Relaxed structures from a DFT study of these cases:
- Ge on Zn's site with added H near the interface of amorphous HfO2 on amorphous InGaZn4O7
- Ge on Zn's site near the interface of amorphous HfO2 on amorphous InGaZn4O7

They can include metastable forms and reference structures, such as a clean host or a free molecule. Learned potentials proposed many of the starting structures, and made any amorphous part.

A periodic cell (Ga11Hf40In11O157Zn44), relaxed in r2SCAN:
263
Lattice="11 0 0 0 11 0 0 0 26.5684" pbc="T T T"
O 4.37 8.597 0.129
O 10.898 7.118 0.57
O 2.918 6.476 0.669
In 1.463 2.524 0.85
O 6.737 8.972 0.943
O 9.692 9.503 0.889
Zn 7.309 7.114 1.141
Zn 0.137 10.79 1.067
O 6.144 5.55 1.321
Zn 5.865 1.8 1.471
O 1.27 4.482 1.494
Zn 2.855 8.372 1.48
O 1.847 9.968 1.474
O 5.148 10.981 1.523
In 7.962 10.513 1.609
O 10.842 1.585 2.018
Zn 4.399 6.015 1.996
Zn 3.304 0.068 2.159
Zn 10.132 7.938 2.213
O 7.781 1.458 2.291
O 2.61 1.87 2.48
O 5.369 3.261 2.6
Zn 5.517 9.152 2.555
O 8.88 4.136 2.684
Zn 6.904 4.375 2.714
Ga 9.279 2.371 2.778
O 8.391 7.26 2.798
O 4.224 7.8 2.89
Zn 1.444 5.182 3.246
O 3.426 5.426 3.632
O 7.032 9.973 3.604
Zn 0.959 1.849 3.719
O 0.087 6.519 3.662
In 3.715 3.219 3.773
O 10.231 9.183 3.935
O 3.97 10.577 4.002
In 9.019 5.723 4.145
Zn 5.76 0.219 4.442
O 9.934 1.882 4.516
O 1.696 3.531 4.456
O 2.163 8.354 4.546
Zn 8.187 8.726 4.524
O 7.073 4.884 4.635
Ga 3.594 7.047 4.644
Ga 0.38 7.961 4.791
Zn 10.116 10.947 4.762
O 1.249 0.308 5.08
O 5.014 2.058 5.053
Ga 2.71 10.028 5.156
Zn 6.355 3.363 5.497
O 8.255 7.206 5.694
O 5.027 7.399 5.743
Zn 1.032 4.71 5.942
O 10.03 4.971 5.877
Zn 9.541 3.074 6.118
Zn 6.507 6.154 6.112
O 8.863 10.379 6.136
O 2.376 6.114 6.284
O 5.972 10.826 6.425
Ga 1.163 1.369 6.632
O 0.079 7.942 6.595
Zn 4.67 1.312 6.803
O 7.755 2.405 6.75
O 0.441 3.011 6.924
O 5.344 4.521 6.87
Zn 5.279 8.959 6.894
O 3.237 9.483 6.868
Ga 7.654 0.484 6.98
O 2.83 1.146 7.382
In 9.449 6.588 7.362
Zn 10.193 9.564 7.417
Zn 3.726 5.341 7.5
Zn 1.987 7.673 7.606
O 0.069 0.322 7.687
O 7.614 5.546 7.984
In 6.582 3.672 8.428
Ga 2.639 10.479 8.436
O 5.215 2.058 8.523
O 6.258 8.348 8.48
Zn 0.645 3.902 8.719
O 10.716 5.598 8.735
O 7.635 0.251 8.796
O 9.385 8.39 8.783
O 2.612 4.138 8.861
O 3.503 6.934 8.903
O 1.425 9.125 8.851
Zn 3.302 2.342 9.21
Ga 0.19 0.935 9.432
O 4.196 10.359 9.483
Zn 5.739 0.561 9.632
In 6.697 6.481 9.622
O 1.999 0.792 9.822
O 10.685 2.624 9.807
Zn 4.552 8.434 9.788
In 7.695 9.334 9.873
O 5.362 4.848 9.986
O 10 10.918 10.341
O 7.386 3.085 10.419
In 3.267 5.477 10.428
In 10.955 8.965 10.38
Zn 8.251 1.307 10.488
Ga 10.321 5.943 10.479
O 8.454 6.12 10.861
O 6.209 7.978 11.007
O 4.048 2.052 11.072
O 0.616 7.106 11.091
O 6.812 10.965 11.177
Zn 5.582 3.323 11.331
O 8.998 8.876 11.531
In 3.242 10.915 11.489
Zn 8.442 4.264 11.604
O 10.429 4.564 11.724
Zn 10.783 2.646 11.758
O 3.875 8.933 11.753
O 1.344 9.881 11.934
O 2.202 4.495 12.021
O 3.935 6.424 12.184
Zn 2.177 8.037 12.216
O 9.128 1.598 12.332
Zn 2.656 2.635 12.262
Zn 9.463 10.635 12.274
Zn 8.305 7.378 12.52
Ga 5.103 7.784 12.618
O 1.023 1.758 12.936
Zn 0.649 5.458 13.035
Zn 6.301 10.89 13.039
O 5.247 3.869 13.177
O 4.349 0.392 13.339
Zn 3.577 4.997 13.462
O 6.593 6.995 13.46
O 8.265 4.124 13.552
Zn 1 10.785 13.71
O 1.489 7.122 13.765
Ga 8.414 2.309 13.925
Zn 6.533 5.052 13.937
O 9.587 6.693 13.881
O 10.168 9.945 13.933
O 6.716 1.64 13.957
O 3.04 2.836 14.26
Zn 10.842 8.115 14.296
O 7.15 9.623 14.276
O 0 4.244 14.604
O 4.531 8.223 14.584
Hf 4.934 2.217 14.69
Hf 1.169 2.624 14.943
O 2.135 9.619 14.887
Zn 4.027 10.181 14.883
O 3.148 5.585 15.224
O 9.442 1.552 15.257
Hf 9.333 5.245 15.282
Hf 8.753 10.3 15.413
Hf 6.571 7.835 15.477
O 1.039 0.804 15.572
O 7.32 5.868 15.579
Hf 2.59 7.549 15.56
O 5.144 3.751 16.025
O 4.72 0.736 16.083
O 8.467 8.351 16.136
O 8.222 3.752 16.215
O 0.673 7.827 16.173
O 7.558 0.494 16.556
O 10.285 9.945 16.663
O 1.862 3.287 16.755
O 5.866 9.18 16.928
Hf 1.353 10.262 16.879
Hf 3.386 4.648 16.999
O 5.528 6.654 16.955
O 9.774 5.999 17.097
O 3.041 9 17.093
Hf 8.746 2.091 17.241
Hf 6.633 4.762 17.334
Hf 10.134 7.98 17.484
O 2.988 6.521 17.623
Hf 5.853 0.121 17.666
O 1.928 0.72 18.105
O 10.24 3.518 18.102
Hf 4.538 8.008 18.085
O 10.165 1.02 18.314
O 7.234 2.915 18.33
Hf 0.9 2.328 18.521
O 4.833 4.409 18.465
O 0.483 9.246 18.637
O 7.676 5.858 18.751
O 8.794 8.665 18.946
O 7.477 0.333 19.022
O 4.785 9.926 18.987
O 5.085 1.56 19.204
O 2.249 3.95 19.185
Hf 9.543 5.129 19.183
O 0.186 6.655 19.248
Hf 9.31 10.633 19.589
O 5.575 7.429 19.803
Hf 4.166 3.316 20.05
Hf 7.174 2.038 20.316
Hf 1.631 5.601 20.292
Hf 7.624 7.682 20.273
O 8.606 3.652 20.405
Hf 1.112 8.842 20.434
O 0.586 2.052 20.524
Hf 4.35 0.035 20.551
O 2.673 7.479 20.574
O 2.395 10.362 20.614
O 10.851 4.667 20.841
O 8.941 1.142 20.869
O 8.915 6.41 20.977
O 10.842 10.367 21.044
O 3.291 1.747 21.124
O 5.851 3.46 21.106
O 3.481 4.96 21.253
O 8.299 9.529 21.289
O 6.128 0.556 21.447
Hf 9.949 2.762 21.615
Hf 4.644 7.373 21.655
Hf 1.559 0.804 21.855
O 4.682 9.45 21.857
O 10.943 7.949 22.043
O 6.665 7.976 22.146
O 1.335 5.882 22.392
O 5.689 5.883 22.633
Hf 10.083 5.935 22.576
O 7.807 2.546 22.684
Hf 6.565 10.032 22.689
Hf 9.87 9.846 22.848
O 1.653 3.176 22.928
O 10.808 1.152 22.97
Hf 6.489 4.069 22.999
O 1.548 9.695 23.001
Hf 2.887 4.596 23.196
O 10.23 3.954 23.268
O 3.524 7.311 23.359
O 8.194 5.47 23.48
Hf 1.495 7.685 23.49
O 4.581 3.458 23.647
O 8.258 10.858 23.566
O 8.845 8.192 23.738
O 2.399 0.947 23.765
Hf 7.046 7.089 24.099
O 5.695 0.603 24.246
Hf 0.468 2.467 24.526
O 10.911 6.715 24.517
O 6.046 8.907 24.495
Hf 7.714 1.476 24.665
O 10.724 9.676 24.755
Hf 4.048 1.852 24.881
O 2.404 5.677 24.868
O 7.135 3.555 25.003
Zn 9.078 4.109 24.968
Hf 1.807 10.423 24.999
O 9.498 2.074 25.143
O 5.55 6.097 25.244
O 2.101 8.409 25.297
O 2.354 2.923 25.549
Hf 3.864 7.147 25.482
Hf 9.802 8.107 25.673
O 3.629 0.007 25.787
O 10.937 4.101 25.785
O 8.121 7.043 25.915
O 0.798 0.884 26.045
Hf 5.534 10.169 26.09
O 7.271 0.356 26.315
Zn 5.871 4.391 26.298
O 5.059 2.597 26.414
Hf 1.049 5.651 26.439
